Relaxed structures from a DFT study of these cases:
- P in place of one Si atom in the top plane of the Ni/Si-terminated NiSi(010) surface; axes b < a < c
- P in place of one Si atom 1.6 Å below the Ni/Si-terminated NiSi(010) surface; axes b < a < c
- P in place of one Si atom 3.3 Å below the Ni/Si-terminated NiSi(010) surface; axes b < a < c
- P in place of one Si atom 5.0 Å below the Ni/Si-terminated NiSi(010) surface; axes b < a < c

They can include metastable forms, forms that only their symmetry keeps from distorting, and reference structures, such as a clean host or a free molecule. Many lattices were held, and may come from another functional. Learned potentials proposed many of the starting structures, and made any amorphous part.

A slab (28 Ni, 1 P and 27 Si atoms), relaxed in rev-vdW-DF2 with the first 16 atoms held:
56
Lattice="7.6088 0 0 -0.6272 7.5829 0 0 0 23.6" pbc="T T F"
Ni 6.301 1.15 5.5
Ni 0.941 2.583 5.5
Si 3.208 2.787 5.5
Si 6.317 3.427 5.5
Ni 2.183 4.942 5.5
Ni 4.431 6.374 5.5
Si 6.699 6.578 5.5
Si 2.199 7.218 5.5
Si 4.782 0.365 7.181
Si 0.283 1.005 7.181
Ni 2.55 1.209 7.181
Ni 4.799 2.641 7.181
Si 0.664 4.156 7.181
Si 3.774 4.796 7.181
Ni 6.041 5 7.181
Ni 0.681 6.433 7.181
Si 3.198 2.786 8.843
Si 6.323 3.414 8.834
Si 6.682 6.587 8.829
Si 2.207 7.209 8.836
Ni 6.29 1.143 8.871
Ni 0.932 2.572 8.875
Ni 2.176 4.931 8.873
Ni 4.419 6.364 8.873
Si 4.759 0.372 10.523
Si 0.288 0.985 10.523
Ni 2.555 1.205 10.53
Ni 4.802 2.649 10.531
Si 0.642 4.157 10.525
Si 3.78 4.772 10.524
Ni 6.049 5 10.508
Ni 0.681 6.437 10.501
Ni 6.301 1.144 12.174
Ni 0.93 2.579 12.186
Si 3.193 2.787 12.202
Si 6.325 3.436 12.216
Ni 2.172 4.932 12.176
Ni 4.431 6.361 12.154
Si 6.703 6.571 12.192
Si 2.182 7.194 12.208
Si 4.78 0.366 13.83
Si 0.283 0.97 13.869
Ni 2.554 1.184 13.867
Ni 4.789 2.641 13.853
Si 0.683 4.171 13.883
Si 3.81 4.795 13.852
Ni 6.074 5.009 13.9
Ni 0.648 6.447 13.918
Ni 6.272 1.086 15.385
Ni 0.928 2.538 15.39
Ni 2.213 4.922 15.399
Ni 4.456 6.362 15.392
Si 3.175 2.851 15.489
Si 6.403 3.341 15.464
Si 2.319 7.183 15.494
P 6.639 6.67 15.588

A slab (28 Ni, 1 P and 27 Si atoms), relaxed in rev-vdW-DF2 with the first 16 atoms held:
56
Lattice="7.6088 0 0 -0.6272 7.5829 0 0 0 23.6" pbc="T T F"
Ni 6.301 1.15 5.5
Ni 0.941 2.583 5.5
Si 3.208 2.787 5.5
Si 6.317 3.427 5.5
Ni 2.183 4.942 5.5
Ni 4.431 6.374 5.5
Si 6.699 6.578 5.5
Si 2.199 7.218 5.5
Si 4.782 0.365 7.181
Si 0.283 1.005 7.181
Ni 2.55 1.209 7.181
Ni 4.799 2.641 7.181
Si 0.664 4.156 7.181
Si 3.774 4.796 7.181
Ni 6.041 5 7.181
Ni 0.681 6.433 7.181
Si 3.197 2.792 8.838
Si 6.32 3.417 8.839
Si 6.679 6.583 8.83
Si 2.209 7.208 8.835
Ni 6.293 1.141 8.87
Ni 0.93 2.573 8.878
Ni 2.176 4.931 8.878
Ni 4.421 6.361 8.865
Si 4.769 0.36 10.523
Si 0.277 0.98 10.534
Ni 2.556 1.207 10.519
Ni 4.802 2.646 10.517
Si 0.645 4.157 10.528
Si 3.788 4.798 10.538
Ni 6.047 5.004 10.526
Ni 0.675 6.433 10.501
Ni 6.288 1.125 12.204
Ni 0.94 2.568 12.173
Si 3.197 2.809 12.177
Si 6.329 3.408 12.194
Ni 2.182 4.936 12.177
Ni 4.424 6.392 12.236
Si 6.705 6.562 12.207
Si 2.184 7.199 12.174
Ni 2.591 1.192 13.844
P 4.757 0.405 13.877
Si 0.34 0.985 13.856
Ni 4.776 2.622 13.852
Si 0.678 4.153 13.877
Si 3.784 4.758 13.878
Ni 6.058 4.967 13.864
Ni 0.698 6.43 13.861
Ni 6.281 1.108 15.338
Ni 4.419 6.389 15.329
Ni 0.926 2.538 15.413
Ni 2.171 4.923 15.418
Si 3.175 2.855 15.543
Si 6.397 3.37 15.495
Si 6.687 6.623 15.509
Si 2.257 7.2 15.541

A slab (28 Ni, 1 P and 27 Si atoms), relaxed in rev-vdW-DF2 with the first 16 atoms held:
56
Lattice="7.6088 0 0 -0.6272 7.5829 0 0 0 23.6" pbc="T T F"
Ni 6.301 1.15 5.5
Ni 0.941 2.583 5.5
Si 3.208 2.787 5.5
Si 6.317 3.427 5.5
Ni 2.183 4.942 5.5
Ni 4.431 6.374 5.5
Si 6.699 6.578 5.5
Si 2.199 7.218 5.5
Si 4.782 0.365 7.181
Si 0.283 1.005 7.181
Ni 2.55 1.209 7.181
Ni 4.799 2.641 7.181
Si 0.664 4.156 7.181
Si 3.774 4.796 7.181
Ni 6.041 5 7.181
Ni 0.681 6.433 7.181
Si 3.201 2.787 8.834
Si 6.304 3.41 8.848
Si 6.691 6.579 8.841
Si 2.205 7.212 8.843
Ni 6.29 1.141 8.879
Ni 0.931 2.57 8.87
Ni 2.174 4.931 8.878
Ni 4.427 6.368 8.866
Si 4.773 0.357 10.529
Si 0.294 0.978 10.522
Ni 2.566 1.215 10.54
Si 0.628 4.162 10.508
Si 3.784 4.788 10.51
Ni 6.045 4.996 10.525
Ni 0.689 6.435 10.524
Ni 4.775 2.644 10.568
Ni 6.306 1.14 12.175
Ni 0.959 2.584 12.171
P 3.164 2.794 12.19
Si 6.354 3.418 12.203
Ni 2.188 4.904 12.174
Ni 4.432 6.344 12.17
Si 6.697 6.588 12.203
Si 2.215 7.177 12.202
Ni 2.572 1.21 13.841
Ni 4.75 2.638 13.793
Si 4.789 0.35 13.853
Si 0.3 1.008 13.871
Si 0.652 4.17 13.889
Si 3.786 4.81 13.888
Ni 6.042 4.987 13.855
Ni 0.679 6.441 13.867
Ni 6.266 1.129 15.389
Ni 0.917 2.562 15.416
Ni 2.17 4.923 15.414
Ni 4.413 6.36 15.432
Si 3.188 2.856 15.535
Si 6.35 3.385 15.483
Si 6.663 6.652 15.503
Si 2.273 7.207 15.506

A slab (28 Ni, 1 P and 27 Si atoms), relaxed in rev-vdW-DF2 with the first 16 atoms held:
56
Lattice="7.6088 0 0 -0.6272 7.5829 0 0 0 23.6" pbc="T T F"
Ni 6.301 1.15 5.5
Ni 0.941 2.583 5.5
Si 3.208 2.787 5.5
Si 6.317 3.427 5.5
Ni 2.183 4.942 5.5
Ni 4.431 6.374 5.5
Si 6.699 6.578 5.5
Si 2.199 7.218 5.5
Si 4.782 0.365 7.181
Si 0.283 1.005 7.181
Ni 2.55 1.209 7.181
Ni 4.799 2.641 7.181
Si 0.664 4.156 7.181
Si 3.774 4.796 7.181
Ni 6.041 5 7.181
Ni 0.681 6.433 7.181
Si 3.206 2.78 8.84
Si 6.311 3.41 8.821
Si 6.683 6.594 8.822
Si 2.21 7.198 8.831
Ni 6.296 1.143 8.873
Ni 0.931 2.592 8.911
Ni 2.168 4.918 8.886
Ni 4.426 6.355 8.873
Si 4.755 0.362 10.519
Si 0.293 0.946 10.515
Ni 2.559 1.194 10.513
Ni 4.82 2.641 10.512
P 0.638 4.184 10.514
Si 3.81 4.762 10.518
Ni 6.078 4.989 10.516
Ni 0.676 6.406 10.514
Ni 0.934 2.597 12.11
Ni 2.167 4.917 12.146
Ni 6.3 1.145 12.158
Si 3.212 2.776 12.188
Si 6.307 3.408 12.209
Ni 4.43 6.355 12.162
Si 6.69 6.593 12.212
Si 2.207 7.197 12.197
Si 0.299 1.032 13.845
Ni 2.559 1.199 13.848
Ni 6.049 4.983 13.849
Si 4.786 0.368 13.853
Ni 4.782 2.643 13.869
Si 0.671 4.15 13.87
Si 3.771 4.789 13.854
Ni 0.675 6.436 13.862
Ni 6.286 1.129 15.392
Ni 0.917 2.558 15.426
Ni 2.165 4.916 15.411
Ni 4.41 6.347 15.391
Si 3.169 2.85 15.51
Si 6.385 3.402 15.511
Si 6.66 6.652 15.48
Si 2.273 7.189 15.501
